Relaxed crystal structures

CaCeF6 (Fm-3m), relaxed in r2SCAN:
{"group": "Fm-3m", "cell": {"a": 8.838}, "sites": [["Ca", "4a", 0, 0, 0], ["Ce", "4b", 0.5, 0.5, 0.5], ["F", "24e", 0.255, 0, 0]]}

CaTiF6 (Fm-3m), relaxed in r2SCAN:
{"group": "Fm-3m", "cell": {"a": 8.24}, "sites": [["Ca", "4a", 0, 0, 0], ["Ti", "4b", 0.5, 0.5, 0.5], ["F", "24e", 0.2731, 0, 0]]}

MgHfF6 (Fm-3m), relaxed in PBE0:
{"group": "Fm-3m", "cell": {"a": 7.977}, "sites": [["Mg", "4a", 0, 0, 0], ["Hf", "4b", 0.5, 0.5, 0.5], ["F", "24e", 0.2491, 0, 0]]}

LaAlF6 (Fm-3m), relaxed in r2SCAN:
{"group": "Fm-3m", "cell": {"a": 8.28}, "sites": [["La", "4a", 0, 0, 0], ["Al", "4b", 0.5, 0.5, 0.5], ["F", "24e", 0.2817, 0, 0]]}

YGaF6 (Fm-3m), relaxed in r2SCAN:
{"group": "Fm-3m", "cell": {"a": 8.111}, "sites": [["Y", "4a", 0, 0, 0], ["Ga", "4b", 0.5, 0.5, 0.5], ["F", "24e", 0.2675, 0, 0]]}

ZnHfF6 (Fm-3m), relaxed in r2SCAN:
{"group": "Fm-3m", "cell": {"a": 8.028}, "sites": [["Zn", "4a", 0, 0, 0], ["Hf", "4b", 0.5, 0.5, 0.5], ["F", "24e", 0.251, 0, 0]]}

LiPaF6 (Fm-3m), relaxed in r2SCAN:
{"group": "Fm-3m", "cell": {"a": 8.234}, "sites": [["Li", "4a", 0, 0, 0], ["Pa", "4b", 0.5, 0.5, 0.5], ["F", "24e", 0.2448, 0, 0]]}

BeThF6 (Fm-3m), relaxed in r2SCAN:
{"group": "Fm-3m", "cell": {"a": 7.972}, "sites": [["Be", "4a", 0, 0, 0], ["Th", "4b", 0.5, 0.5, 0.5], ["F", "24e", 0.2198, 0, 0]]}
